Relaxed point defects in Cd2BeZnSe4 (Pmn21)

Each is one defect in a periodic cell, named by the atoms that it adds and removes. Nearby atoms may have rearranged, and its site needn't be the most stable one. Unless it was free, the lattice is the bulk crystal's, which may come from another functional.

One Se vacancy (Be6Cd12Se23Zn6, charge +2), relaxed in r2SCAN:
47
Lattice="0 7.1167 -6.6942 8.0422 0 -6.6942 -8.0422 -7.1167 -6.6942" pbc="T T T"
Se 0.032 -1.089 -17.871
Zn -0.61 0.81 -16.633
Se -3.947 1.06 -14.521
Se 0.019 0.872 -14.336
Se -1.9 -2.228 -14.107
Se 1.919 -2.191 -14.017
Se 6.131 4.877 -14.04
Cd -2.043 -4.774 -13.454
Be -0.036 -1.171 -13.432
Zn -4.027 -1.125 -13.45
Cd -1.961 2.339 -13.364
Cd 2.023 2.329 -13.435
Se -0.079 -1.076 -11.192
Se -4.037 -0.861 -10.983
Se 4.116 -0.856 -10.99
Se 4.001 6.234 -10.955
Se -2.26 -4.852 -10.81
Se 2.168 2.225 -10.808
Se 5.938 2.239 -10.749
Se -2.023 2.277 -10.735
Be -4.086 -5.961 -10.085
Zn 0.083 1.134 -10.084
Be 4.067 1.193 -10.101
Cd 6.003 4.77 -10.063
Cd -2.046 -2.351 -9.994
Cd -6.012 -2.286 -9.974
Cd 2.026 4.759 -10.018
Cd 2.006 -1.723 -9.86
Be -3.438 0.888 -9.913
Se 3.982 1.082 -7.855
Se -3.977 1.076 -7.849
Se 0.027 0.862 -7.632
Se -1.88 -2.248 -7.384
Se 1.911 -2.246 -7.37
Se 1.897 4.878 -7.376
Cd -6.099 -4.76 -7.344
Be 0 -1.167 -6.716
Zn -3.964 -1.1 -6.729
Zn 4.034 -1.067 -6.704
Cd -1.945 2.325 -6.676
Cd 1.991 2.33 -6.664
Be -0.007 5.92 -6.732
Se 0.016 -1.128 -4.484
Se 2.067 2.253 -3.997
Zn -0.045 1.047 -3.414
Cd -1.984 -2.288 -3.252
Se -0.079 0.833 -0.936

One Se vacancy (Be6Cd12Se23Zn6, charge -2), relaxed in r2SCAN:
47
Lattice="0 7.1167 -6.6942 8.0422 0 -6.6942 -8.0422 -7.1167 -6.6942" pbc="T T T"
Se 0.054 -0.875 -17.852
Zn -0.108 1.429 -16.748
Se 0.014 0.827 -14.292
Se -1.877 -2.247 -14.129
Se 6.152 4.928 -14.122
Se 1.938 -2.37 -13.999
Zn -3.99 -1.049 -13.508
Cd -2.013 2.302 -13.492
Cd -1.888 -4.836 -13.437
Be 0.071 -1.229 -13.407
Cd 1.969 2.362 -13.427
Se 0.1 -1.149 -11.176
Se -4.049 -0.862 -11.021
Se 3.859 -0.903 -10.975
Se 3.982 6.238 -11.011
Se -2.369 -4.843 -10.815
Se -1.887 2.257 -10.802
Se 2.204 2.262 -10.789
Se 5.952 2.274 -10.79
Be -3.782 1.222 -10.269
Be 4.073 1.13 -10.159
Be -4.152 -5.932 -10.079
Cd -2.027 -2.289 -10.105
Zn 0.149 1.036 -10.114
Cd 6.084 4.885 -10.095
Cd 1.186 -3.43 -10.03
Cd 2 4.795 -10.044
Cd -6.065 -2.275 -9.92
Se -4.047 1.156 -8.003
Se 4.054 1.115 -7.88
Se -4.143 -5.974 -7.824
Se -7.841 -6.142 -7.557
Se 0.023 0.879 -7.642
Se 1.878 -2.234 -7.541
Se -1.928 -2.205 -7.432
Se 1.89 4.888 -7.404
Be 0.005 -1.192 -6.773
Zn 3.98 -1.084 -6.811
Cd -2.012 2.34 -6.766
Zn -4.095 -1.029 -6.728
Cd 2.028 2.331 -6.699
Be 0.001 6.066 -6.749
Cd -5.28 -4.773 -5.385
Se -0.015 -1.082 -4.5
Se 2.022 2.282 -4.07
Cd -2.144 -2.257 -3.422
Zn -0.023 1.092 -3.294

One Se vacancy (Be6Cd12Se23Zn6, charge -1, atomic moments summing to 0.5 μB), relaxed in r2SCAN:
47
Lattice="0 7.1167 -6.6942 8.0422 0 -6.6942 -8.0422 -7.1167 -6.6942" pbc="T T T"
Se 0.031 -0.863 -17.852
Zn -0.043 1.435 -16.745
Se 0.005 0.883 -14.292
Se -1.89 -2.212 -14.127
Se 1.905 -2.243 -14.102
Se 6.163 4.929 -14.079
Zn -3.978 -1.019 -13.495
Cd -1.956 -4.793 -13.429
Be 0.025 -1.17 -13.413
Cd -2.02 2.321 -13.439
Cd 1.957 2.398 -13.403
Se 0.096 -1.164 -11.183
Se -4.032 -0.833 -10.997
Se 3.97 6.252 -10.992
Se 3.837 -0.963 -10.921
Se -2.304 -4.847 -10.792
Se 2.19 2.246 -10.774
Se -1.946 2.267 -10.75
Se 5.944 2.256 -10.748
Cd 1.44 -3.454 -10.267
Be -4.134 -5.915 -10.077
Cd -1.992 -2.311 -10.073
Zn 0.147 1.021 -10.105
Be 4.055 1.096 -10.132
Cd 6.063 4.885 -10.096
Cd -6.076 -2.254 -10.004
Cd 2.009 4.786 -10.012
Be -3.465 0.957 -9.946
Se -3.992 1.122 -7.854
Se 4.047 1.087 -7.862
Se -4.127 -5.94 -7.805
Se -7.908 -6.139 -7.582
Se 1.888 -2.261 -7.609
Se 0.038 0.866 -7.639
Se -1.927 -2.215 -7.404
Se 1.91 4.913 -7.365
Be 0.026 -1.213 -6.785
Zn 3.952 -1.119 -6.792
Zn -4.061 -1.074 -6.653
Cd 2.033 2.333 -6.709
Cd -1.941 2.355 -6.699
Be 0.005 6.058 -6.717
Cd -5.949 -4.707 -6.08
Se 0.002 -1.102 -4.504
Se 2.049 2.298 -4.073
Cd -2.116 -2.218 -3.357
Zn 0.003 1.097 -3.359

One Cd vacancy (Be6Cd11Se24Zn6, charge -1, atomic moments summing to 0.7 μB), relaxed in r2SCAN:
47
Lattice="0 7.1167 -6.6942 8.0422 0 -6.6942 -8.0422 -7.1167 -6.6942" pbc="T T T"
Se 0.014 -1.102 -17.869
Se 2.148 2.197 -17.62
Zn 0.112 1.135 -16.793
Se -0.084 0.909 -14.316
Se -1.909 -2.221 -14.073
Se 6.177 4.917 -14.117
Se 1.866 -2.295 -14.031
Cd -1.803 -4.795 -13.372
Be 0.039 -1.161 -13.445
Zn -4.025 -1.023 -13.442
Cd -2.176 2.323 -13.418
Cd 1.951 2.329 -13.405
Se 0.003 -1.103 -11.173
Se -4.045 -0.891 -10.963
Se 3.992 -0.887 -10.968
Se 4.024 6.212 -10.987
Se -2.125 2.21 -10.759
Se -2.104 -4.918 -10.716
Se 2.132 2.216 -10.749
Se 5.956 2.219 -10.737
Cd 2.016 -2.464 -10.109
Cd -2.044 -2.334 -10.054
Zn -0.002 1.076 -10.085
Be -4.095 1.192 -10.093
Be 4.048 1.153 -10.078
Be -4.044 -5.984 -10.049
Cd 2.021 4.774 -10.05
Cd 6.039 4.793 -10.018
Cd -6.029 -2.334 -9.936
Se -4.251 -5.986 -7.83
Se -4.024 1.125 -7.823
Se 4.133 1.109 -7.82
Se -7.817 -6.223 -7.602
Se 0.021 0.887 -7.621
Se -1.946 -2.217 -7.399
Se 1.896 -2.226 -7.431
Se 1.93 4.843 -7.41
Be -0.021 -1.178 -6.751
Zn -4.135 -1.093 -6.759
Zn 4.022 -1.098 -6.757
Cd -1.979 2.342 -6.689
Cd 2.053 2.301 -6.691
Be 0.071 5.965 -6.739
Se -0.007 -1.111 -4.496
Se 2.12 2.232 -4.076
Cd -2.053 -2.349 -3.383
Zn 0.032 1.059 -3.33

One Be vacancy (Be5Cd12Se24Zn6, charge -2), loosely relaxed in r2SCAN:
47
Lattice="0 7.1167 -6.6942 8.0422 0 -6.6942 -8.0422 -7.1167 -6.6942" pbc="T T T"
Se 0 -1.103 -17.844
Se 2.122 2.24 -17.438
Zn 0.014 1.089 -16.741
Se -4.035 1.073 -14.541
Se 0.007 0.921 -14.282
Se -1.918 -2.22 -14.098
Se 1.824 -2.235 -14.104
Se 6.179 4.885 -14.068
Cd -2.009 -4.775 -13.381
Zn -4.04 -1.096 -13.431
Be -0.035 -1.133 -13.4
Cd -2.034 2.395 -13.415
Cd 2.071 2.414 -13.434
Se -0.01 -1.084 -11.164
Se -4.027 -0.876 -10.981
Se 4.014 -0.873 -10.998
Se 4.014 6.23 -10.983
Se 5.955 2.214 -10.765
Se -2.142 2.256 -10.764
Se 2.149 2.253 -10.779
Se -2.104 -4.887 -10.747
Be -4.012 -5.961 -10.103
Be -4.004 1.176 -10.072
Be 4.035 1.177 -10.105
Cd 5.982 4.761 -10.057
Cd -6.001 -2.362 -10.046
Cd -2.032 -2.311 -9.968
Cd 2.048 -2.294 -9.971
Zn 0.005 1.158 -10.041
Cd 1.938 4.819 -10.044
Se -4.011 1.05 -7.836
Se 4.04 1.109 -7.843
Se 0.005 0.84 -7.673
Se -1.997 -2.253 -7.403
Se 1.971 -2.218 -7.402
Se 1.906 4.879 -7.373
Zn -4.043 -1.175 -6.778
Zn 4.024 -1.136 -6.791
Cd -1.91 2.286 -6.755
Cd -6.028 -4.77 -6.679
Cd 1.91 2.281 -6.749
Be 0.009 5.957 -6.715
Se -0.007 -1.103 -4.509
Se 2.127 2.215 -4.07
Zn 0.012 0.973 -3.365
Cd -1.971 -2.274 -3.34
Se 0.009 0.9 -0.886

One Be vacancy (Be5Cd12Se24Zn6, charge -1, atomic moments summing to 0.7 μB), relaxed in r2SCAN:
47
Lattice="0 7.1167 -6.6942 8.0422 0 -6.6942 -8.0422 -7.1167 -6.6942" pbc="T T T"
Se -0.004 -1.105 -17.845
Se 2.118 2.235 -17.439
Zn 0.01 1.087 -16.749
Se -4.018 1.091 -14.534
Se 0.022 0.923 -14.289
Se -1.912 -2.219 -14.098
Se 1.856 -2.232 -14.109
Se 6.188 4.869 -14.067
Cd -2.006 -4.775 -13.376
Zn -4.031 -1.093 -13.428
Be -0.02 -1.142 -13.415
Cd -1.997 2.388 -13.398
Cd 2.062 2.422 -13.417
Se 0.006 -1.111 -11.182
Se -4.028 -0.877 -10.981
Se 4.015 -0.875 -10.99
Se 4.007 6.225 -10.975
Se 5.936 2.219 -10.76
Se -2.131 2.264 -10.753
Se 2.127 2.255 -10.755
Se -2.112 -4.885 -10.736
Be -4.023 -5.962 -10.096
Cd -6.009 -2.359 -10.055
Zn -0.007 1.108 -10.104
Be -4.016 1.18 -10.082
Be 4.021 1.174 -10.101
Cd 1.922 4.835 -10.052
Cd 5.981 4.765 -10.053
Cd -2.029 -2.309 -10.003
Cd 2.065 -2.315 -9.969
Se -4.02 1.077 -7.846
Se 4.041 1.088 -7.84
Se 0.005 0.841 -7.7
Se -1.989 -2.207 -7.414
Se 1.967 -2.2 -7.401
Se 1.907 4.863 -7.382
Zn 4.037 -1.15 -6.772
Zn -4.054 -1.119 -6.758
Cd -6.037 -4.778 -6.682
Cd -1.94 2.284 -6.731
Cd 1.962 2.269 -6.713
Be 0.018 5.942 -6.705
Se -0.017 -1.087 -4.539
Se 2.11 2.205 -4.06
Zn -0.019 0.98 -3.356
Cd -1.966 -2.256 -3.328
Se 0.004 0.882 -0.89

One interstitial Se atom (Be6Cd12Se25Zn6, charge -2), loosely relaxed in r2SCAN:
49
Lattice="0 7.1167 -6.6942 8.0422 0 -6.6942 -8.0422 -7.1167 -6.6942" pbc="T T T"
Se 0.013 -1.066 -17.9
Se 2.732 2.036 -17.335
Zn 0.073 1.225 -16.958
Se 0.02 0.916 -14.492
Se -4.153 1.001 -14.473
Se -1.895 -2.225 -14.156
Se 1.938 -2.214 -14.141
Se 6.106 4.86 -14.092
Cd 2.062 2.274 -13.567
Cd -2.019 2.235 -13.476
Zn -4.005 -1.157 -13.405
Be 0.025 -1.081 -13.446
Cd -2.005 -4.804 -13.214
Se 0.024 -3.86 -11.505
Se 0.01 -0.715 -11.255
Se -3.845 -1.039 -10.957
Se 3.959 -0.894 -10.984
Se 3.849 6.104 -11.002
Se 2.267 2.302 -10.877
Se -1.905 2.281 -10.793
Se -2.689 -5.131 -10.67
Se 5.895 2.265 -10.729
Cd -1.875 -2.564 -10.152
Cd 1.914 -2.451 -10.207
Cd -5.976 -2.295 -10.064
Be 4.034 1.164 -10.113
Zn 0.199 1.308 -10.104
Cd 5.987 4.885 -10.062
Be -4.405 -6.12 -10.029
Be -3.585 0.998 -10.05
Cd 1.892 4.735 -10
Se 4.039 1.085 -7.861
Se -3.84 1.012 -7.794
Se 0.055 0.862 -7.652
Se -1.875 -2.308 -7.471
Se 1.876 -2.263 -7.511
Se 1.871 4.807 -7.37
Be -0.012 -1.217 -6.789
Zn 3.953 -1.105 -6.778
Be -0.03 5.93 -6.752
Zn -3.978 -1.164 -6.747
Cd -1.896 2.317 -6.647
Cd 2.031 2.257 -6.622
Cd -6.053 -4.792 -6.503
Se -0.081 -1.13 -4.526
Se 1.868 2.209 -4.004
Cd -2.132 -2.341 -3.355
Zn -0.15 1.027 -3.348
Se -0.028 0.825 -0.938

One interstitial Se atom (Be6Cd12Se25Zn6, charge -1, atomic moments summing to 0.7 μB), loosely relaxed in r2SCAN:
49
Lattice="0 7.1167 -6.6942 8.0422 0 -6.6942 -8.0422 -7.1167 -6.6942" pbc="T T T"
Se 0.141 -1.217 -17.865
Se 2.597 2.191 -17.442
Zn 0.486 0.945 -16.811
Se -4.054 1.094 -14.584
Se 0.1 0.868 -14.401
Se 1.946 -2.279 -14.136
Se -1.857 -2.187 -14.146
Se 6.158 4.814 -14.073
Be 0.065 -1.148 -13.467
Cd -1.954 2.267 -13.504
Cd -1.989 -4.772 -13.391
Zn -3.972 -1.068 -13.427
Cd 2.085 2.307 -13.441
Se -0.48 -4.297 -11.172
Se 0.08 -0.894 -11.236
Se -3.466 -4.3 -11.137
Se 3.992 -0.92 -10.98
Se -3.909 -0.819 -10.977
Se 4.048 6.254 -11.017
Se -1.909 2.245 -10.818
Se 2.215 2.299 -10.797
Se 5.839 2.236 -10.74
Be -4.377 -5.971 -10.112
Cd -5.804 -2.509 -10.1
Cd 1.916 -2.43 -10.142
Cd -1.903 -2.286 -10.056
Be -3.675 1.142 -10.066
Be 3.998 1.134 -10.113
Zn 0.165 1.198 -10.078
Cd 6.065 4.831 -10.056
Cd 2.077 4.821 -10.023
Se 4.042 1.047 -7.88
Se -3.896 1.037 -7.823
Se 0.092 0.853 -7.632
Se 1.917 -2.267 -7.464
Se -1.869 -2.271 -7.433
Se 1.959 4.834 -7.389
Be 0.024 -1.21 -6.768
Zn 4.026 -1.114 -6.781
Zn -3.991 -1.149 -6.735
Cd -1.892 2.263 -6.658
Be 0.035 5.868 -6.718
Cd -6.111 -4.822 -6.635
Cd 2.096 2.292 -6.588
Se -0.026 -1.231 -4.51
Se 1.656 2.044 -3.986
Cd -2.082 -2.375 -3.329
Zn -0.319 0.876 -3.325
Se -0.028 0.762 -0.914

One interstitial Cd atom (Be6Cd13Se24Zn6, charge +2), loosely relaxed in r2SCAN:
49
Lattice="0 7.1167 -6.6942 8.0422 0 -6.6942 -8.0422 -7.1167 -6.6942" pbc="T T T"
Se -0.002 -1.138 -17.894
Se 2.097 2.032 -17.54
Zn -0.048 1.016 -16.784
Se -4.014 1.06 -14.564
Se 0 0.876 -14.331
Se -1.9 -2.198 -14.091
Se 1.888 -2.236 -14.091
Se 6.153 4.926 -14.124
Be 0.002 -1.158 -13.452
Cd -2.01 2.336 -13.477
Cd 2.015 2.252 -13.464
Zn -4.03 -1.087 -13.424
Cd -1.837 -4.692 -13.325
Se 0.011 -1.098 -11.159
Se -4.001 -0.923 -10.979
Se 3.986 -0.864 -10.976
Se 4.017 6.223 -10.972
Se -2.244 2.308 -10.833
Se 2.128 2.275 -10.806
Se 6.015 2.262 -10.78
Se -2.106 -4.903 -10.738
Cd 2.006 -2.66 -10.223
Zn -0.266 1.17 -10.202
Be 4.165 1.271 -10.172
Be -4.003 -5.966 -10.102
Be -4.016 1.107 -10.116
Cd -2.046 -2.358 -10.019
Cd -6.016 -2.336 -10.043
Cd 2.013 4.83 -10.026
Cd 6.02 4.812 -10.025
Cd 2.024 -0.012 -9.106
Se -3.975 1.09 -7.872
Se 4.091 1.173 -7.829
Se -0.043 0.917 -7.642
Se -1.927 -2.215 -7.392
Se 1.917 -2.232 -7.447
Se 1.896 4.91 -7.419
Cd -6.038 -4.811 -6.797
Zn -4.064 -1.09 -6.794
Be -0.051 -1.177 -6.737
Zn 4.101 -1.058 -6.686
Cd -2.087 2.441 -6.685
Be 0.009 5.966 -6.736
Cd 2.006 2.423 -6.622
Se -0.004 -1.105 -4.515
Se 2.143 2.22 -4.035
Zn 0.054 1.069 -3.408
Cd -2.018 -2.283 -3.347
Se -0.018 0.87 -0.963

One interstitial Zn atom (Be6Cd12Se24Zn7, charge +2), relaxed in r2SCAN:
49
Lattice="0 7.1167 -6.6942 8.0422 0 -6.6942 -8.0422 -7.1167 -6.6942" pbc="T T T"
Se -0.072 -1.107 -17.85
Se 2.07 2.198 -17.497
Zn -0.123 1.122 -16.682
Se -4.01 1.118 -14.516
Se -0.023 0.94 -14.28
Se -1.87 -2.256 -14.121
Se 1.884 -2.064 -14.107
Se 6.077 4.889 -14.102
Zn -3.922 -1.116 -13.539
Cd -1.993 -4.809 -13.375
Be -0.06 -1.098 -13.429
Cd -1.995 2.404 -13.345
Cd 1.996 2.37 -13.344
Zn -6.17 0.02 -12.182
Se -0.1 -1.073 -11.193
Se 3.982 -0.869 -10.983
Se -4.084 -0.843 -11.016
Se 3.998 6.244 -10.981
Se -2.164 -4.878 -10.752
Se 2.119 2.24 -10.719
Se 5.952 2.182 -10.737
Se -2.125 2.251 -10.73
Be -4.031 -5.955 -10.079
Zn -0.006 1.113 -10.073
Be -3.994 1.224 -10.058
Be 4.023 1.168 -10.08
Cd 1.991 4.79 -10.071
Cd -6.051 -2.416 -9.995
Cd -2.007 -2.369 -10
Cd 1.95 -2.209 -10.041
Cd 5.827 4.679 -10.024
Se 4.034 1.114 -7.835
Se -4.037 1.163 -7.841
Se -7.968 -6.226 -7.559
Se 0.008 0.903 -7.628
Se -1.936 -2.182 -7.405
Se 1.864 -2.221 -7.427
Se 1.885 4.921 -7.38
Cd -5.976 -4.539 -6.818
Zn 3.966 -1.069 -6.758
Be -0.119 5.908 -6.784
Be -0.019 -1.132 -6.746
Zn -3.998 -0.994 -6.736
Cd -1.978 2.336 -6.687
Cd 2.003 2.324 -6.698
Se -0.028 -1.102 -4.489
Se 2.12 2.21 -4.053
Cd -2.068 -2.307 -3.354
Zn 0.034 1.06 -3.393

One interstitial Be atom (Be7Cd12Se24Zn6, charge +2), relaxed in r2SCAN:
49
Lattice="0 7.1167 -6.6942 8.0422 0 -6.6942 -8.0422 -7.1167 -6.6942" pbc="T T T"
Se 0.13 -1.022 -17.907
Se 2.094 2.175 -17.468
Zn -0.225 1.172 -16.663
Se -4.003 1.112 -14.558
Se -0.004 0.901 -14.294
Se -1.903 -2.228 -14.116
Se 1.896 -2.194 -14.061
Se 6.171 4.897 -14.092
Zn -4.038 -1.104 -13.577
Cd -1.995 -4.801 -13.479
Be -0.039 -1.155 -13.46
Cd 2.026 2.334 -13.399
Cd -2.002 2.351 -13.37
Se -0.099 -1.085 -11.215
Be -6.05 0.055 -11.095
Se -4.103 -0.867 -11.023
Se 4.052 -0.877 -11.012
Se 4.082 6.218 -11.011
Se -2.191 -4.863 -10.831
Se 2.138 2.21 -10.781
Se 5.965 2.22 -10.795
Se -2.098 2.257 -10.75
Be -4.02 -5.983 -10.105
Zn 0.011 1.117 -10.102
Be 4.051 1.175 -10.127
Cd 2.049 4.768 -10.123
Cd -1.962 -2.403 -9.97
Cd 1.983 -2.028 -9.979
Be -3.917 1.216 -10.049
Cd 5.947 4.714 -10.021
Cd -6.017 -2.587 -9.936
Se 4.032 1.079 -7.888
Se -3.998 1.11 -7.849
Se 0.013 0.864 -7.665
Se 1.906 4.879 -7.469
Se -1.91 -2.224 -7.395
Se 1.909 -2.243 -7.408
Be 0.026 5.964 -6.858
Cd -6.045 -4.749 -6.787
Be 0.004 -1.158 -6.757
Zn -4.002 -1.055 -6.759
Zn 4.046 -1.09 -6.782
Cd 2.006 2.322 -6.785
Cd -1.948 2.34 -6.736
Se 0.012 -1.127 -4.523
Se 2.128 2.132 -4.143
Zn 0.006 1.043 -3.447
Cd -2.008 -2.307 -3.335
Se 0.024 0.894 -0.986

Se in place of one Cd atom (Be6Cd11Se25Zn6, charge +2), relaxed in r2SCAN:
48
Lattice="0 7.1167 -6.6942 8.0422 0 -6.6942 -8.0422 -7.1167 -6.6942" pbc="T T T"
Se -0.002 -1.11 -17.854
Se 2.126 2.21 -17.464
Zn -0.066 1.057 -16.782
Se -4.087 1.102 -14.475
Se -0.002 0.89 -14.339
Se -1.928 -2.189 -14.121
Se 1.934 -2.22 -14.104
Se 6.167 4.946 -14.096
Zn -4.066 -1.18 -13.363
Be -0.064 -1.156 -13.413
Cd 1.99 2.356 -13.35
Cd -2.046 -4.706 -13.332
Cd -1.94 2.371 -13.322
Se -0.002 -1.106 -11.197
Se -4.009 -0.904 -10.951
Se 4.039 -0.878 -10.981
Se 4.002 6.247 -10.948
Se 5.937 2.231 -10.772
Se -2.151 -4.885 -10.699
Se -2.088 2.226 -10.72
Se 2.142 2.22 -10.735
Be -4.077 -5.933 -10.15
Cd -6.012 -2.345 -10.076
Be -3.942 1.133 -10.107
Zn 0.039 1.072 -10.082
Be 4.054 1.17 -10.098
Cd 2.016 4.766 -10.054
Cd 5.983 4.77 -10.072
Cd -1.997 -2.324 -10.021
Cd 2.034 -2.27 -10.044
Se -4.062 1.113 -7.868
Se 4.088 1.093 -7.843
Se -0.002 0.875 -7.633
Se -1.875 -2.233 -7.4
Se 1.924 -2.225 -7.419
Se 1.899 4.869 -7.404
Se -6.052 -4.832 -6.75
Be 0.019 -1.157 -6.738
Zn 4.027 -1.071 -6.717
Zn -3.913 -1.038 -6.715
Cd 2.014 2.292 -6.748
Cd -1.994 2.355 -6.738
Be 0.044 5.892 -6.678
Se 0.003 -1.111 -4.488
Se 2.113 2.245 -4.084
Zn 0.013 1.104 -3.515
Cd -2.023 -2.326 -3.342
Se 0.029 0.911 -0.921

Se in place of one Cd atom (Be6Cd11Se25Zn6, charge +1, atomic moments summing to 0.7 μB), loosely relaxed in r2SCAN:
48
Lattice="0 7.1167 -6.6942 8.0422 0 -6.6942 -8.0422 -7.1167 -6.6942" pbc="T T T"
Se 0.023 -1.084 -17.854
Se 2.12 2.27 -17.389
Zn 0.015 1.115 -16.775
Se -4.05 0.963 -14.552
Se -0.086 0.955 -14.317
Se -1.87 -2.215 -14.103
Se 6.165 4.917 -14.095
Se 1.909 -2.125 -14.031
Be 0.005 -1.098 -13.41
Cd 1.964 2.355 -13.382
Cd -1.961 -4.733 -13.348
Zn -4.02 -1.249 -13.347
Cd -2.02 2.424 -13.322
Se -0.025 -1.069 -11.174
Se -4.037 -0.871 -10.951
Se 4.037 -0.851 -10.96
Se 4.014 6.23 -10.983
Se 5.949 2.249 -10.754
Se -2.126 -4.88 -10.723
Se -2.121 2.241 -10.716
Se 2.136 2.224 -10.741
Be -4.045 -5.951 -10.18
Cd 2.02 -2.275 -10.062
Zn 0.012 1.101 -10.075
Be -4.022 1.189 -10.077
Be 4.056 1.183 -10.084
Cd 2.025 4.766 -10.054
Cd 6.025 4.804 -10.056
Cd -2.033 -2.305 -10.032
Cd -6.018 -2.288 -9.939
Se -4.035 1.15 -7.829
Se 4.117 1.098 -7.826
Se 0.014 0.889 -7.617
Se -1.931 -2.19 -7.404
Se 1.901 -2.213 -7.418
Se 1.92 4.825 -7.4
Se -6.047 -5.136 -7.004
Be -0.001 -1.161 -6.751
Zn 4.014 -1.094 -6.744
Zn -4.028 -1.021 -6.717
Cd -1.982 2.349 -6.711
Cd 2.043 2.274 -6.702
Be 0.048 5.834 -6.67
Se 0.003 -1.113 -4.502
Se 2.134 2.277 -4.052
Zn 0.03 1.108 -3.547
Cd -2.039 -2.316 -3.347
Se 0.031 0.766 -0.993

Se in place of one Zn atom (Be6Cd12Se25Zn5, charge +2), loosely relaxed in r2SCAN:
48
Lattice="0 7.1167 -6.6942 8.0422 0 -6.6942 -8.0422 -7.1167 -6.6942" pbc="T T T"
Se -0.017 -1.116 -17.832
Se 2.328 2.335 -17.485
Se 0.016 1.107 -16.772
Se -3.983 1.056 -14.535
Se 0.018 0.853 -14.253
Se -1.921 -2.247 -14.08
Se 1.924 -2.24 -14.077
Se 6.143 4.896 -14.05
Cd -2.019 -4.809 -13.471
Be -0.002 -1.294 -13.446
Zn -4.054 -1.109 -13.427
Cd -2.067 2.403 -13.372
Cd 2.114 2.401 -13.359
Se 0.001 -1.077 -11.226
Se -4.061 -0.887 -10.977
Se 4.062 -0.874 -10.971
Se 4.005 6.219 -10.974
Se -2.275 -4.824 -10.793
Se -2.081 2.227 -10.759
Se 5.949 2.226 -10.759
Se 2.143 2.227 -10.75
Be -4.106 -6.007 -10.067
Be -3.923 1.132 -10.06
Zn 0.033 1.102 -10.085
Be 4.053 1.171 -10.092
Cd -5.939 -2.414 -9.99
Cd -2.019 -2.232 -10.021
Cd 2.037 -2.192 -10.006
Cd 5.891 4.725 -9.991
Cd 2.002 4.774 -10.022
Se -4.007 1.089 -7.836
Se 4.008 1.08 -7.85
Se 0.003 0.866 -7.642
Se -1.897 -2.216 -7.41
Se 1.888 -2.218 -7.401
Se 1.874 4.878 -7.362
Cd -6.004 -4.802 -6.754
Be -0.011 5.987 -6.823
Be -0.005 -1.156 -6.722
Zn -4.003 -1.067 -6.712
Zn 4.009 -1.086 -6.737
Cd -1.965 2.324 -6.704
Cd 1.981 2.307 -6.712
Se 0 -1.114 -4.481
Se 2.097 2.201 -4.069
Zn -0.018 1.058 -3.398
Cd -2.008 -2.334 -3.315
Se 0.014 0.906 -0.927

Se in place of one Be atom (Be5Cd12Se25Zn6, charge +2), loosely relaxed in r2SCAN:
48
Lattice="0 7.1167 -6.6942 8.0422 0 -6.6942 -8.0422 -7.1167 -6.6942" pbc="T T T"
Se -0.011 -1.101 -17.892
Se 2.131 2.207 -17.429
Zn 0.011 1.076 -16.795
Se -4.062 1.075 -14.542
Se 0.011 0.846 -14.335
Se -1.933 -2.229 -14.079
Se 1.829 -2.248 -14.09
Se 6.188 4.913 -14.126
Cd -1.992 -4.774 -13.381
Be -0.047 -1.182 -13.424
Zn -4.036 -1.085 -13.428
Cd -2.012 2.154 -13.372
Cd 2.027 2.175 -13.378
Se -0.025 -1.112 -11.158
Se -4.059 -0.871 -10.983
Se 4.027 -0.855 -10.988
Se 4.02 6.246 -10.976
Se -2.113 2.206 -10.753
Se 2.14 2.21 -10.756
Se -2.111 -4.925 -10.748
Se 5.925 2.252 -10.705
Cd -2.099 -2.373 -10.176
Cd 2.04 -2.36 -10.163
Zn 0.014 1.099 -10.199
Be -4.005 -5.951 -10.073
Be -4.012 1.151 -10.094
Be 4.041 1.166 -10.065
Cd -6.045 -2.304 -10.028
Cd 2.153 4.72 -10.01
Cd 6.027 4.826 -10.012
Se -3.948 1.065 -7.848
Se 4.016 1.104 -7.833
Se 0.02 1.129 -7.669
Se -2.198 -2.395 -7.483
Se 2.197 -2.381 -7.475
Se 1.899 4.908 -7.414
Se -0.015 -1.161 -6.759
Cd -6.047 -4.79 -6.669
Zn -4.188 -1.067 -6.722
Zn 4.173 -1.014 -6.698
Be 0.021 5.97 -6.735
Cd -2.104 2.436 -6.604
Cd 2.143 2.434 -6.605
Se 0 -1.08 -4.269
Se 2.14 2.25 -4.02
Cd -2.157 -2.397 -3.336
Zn 0.021 1.245 -3.317
Se -0.002 0.894 -0.913

Cd in place of one Se atom (Be6Cd13Se23Zn6, charge +2), loosely relaxed in r2SCAN:
48
Lattice="0 7.1167 -6.6942 8.0422 0 -6.6942 -8.0422 -7.1167 -6.6942" pbc="T T T"
Se 0.01 -1.138 -17.858
Se 2.142 2.168 -17.47
Zn 0.016 1.066 -16.834
Se -3.989 1.1 -14.524
Se 0.01 0.89 -14.323
Se -1.915 -2.267 -14.098
Se 1.895 -2.255 -14.088
Be -0.021 -1.245 -14.11
Se 6.122 4.882 -14.083
Cd -1.978 -4.855 -13.425
Zn -4.049 -1.073 -13.445
Cd -2.01 2.345 -13.371
Cd 2.036 2.329 -13.376
Cd 0.067 -0.898 -11.388
Se -3.917 -0.915 -10.974
Se 3.908 -0.874 -10.996
Se 4.015 6.248 -10.958
Se -2.074 -4.907 -10.774
Se -2.116 2.247 -10.733
Se 2.093 2.232 -10.738
Se 5.9 2.191 -10.707
Be -4.002 -5.947 -10.071
Cd -5.968 -2.352 -10.103
Be -3.988 1.135 -10.067
Cd 5.978 4.749 -10.097
Cd -2.04 -2.42 -9.957
Be 3.995 1.16 -10.04
Cd 2.015 4.829 -10.017
Cd 2.179 -2.486 -9.901
Zn -0.014 1.458 -9.824
Se -4.004 1.107 -7.834
Se 3.993 1.084 -7.819
Se 0.006 0.9 -7.515
Se -1.907 -2.22 -7.367
Se 1.906 4.879 -7.387
Se 1.88 -2.234 -7.348
Zn -4.031 -1.052 -6.76
Cd -6.059 -4.846 -6.725
Be -0.02 -1.173 -6.696
Zn 4.029 -1.073 -6.708
Be -0.006 5.926 -6.729
Cd -2.015 2.357 -6.633
Cd 2.036 2.358 -6.625
Se -0.032 -1.109 -4.466
Se 2.132 2.217 -4.008
Zn 0.003 1.078 -3.375
Cd -2.08 -2.262 -3.32
Se 0.009 0.837 -0.934
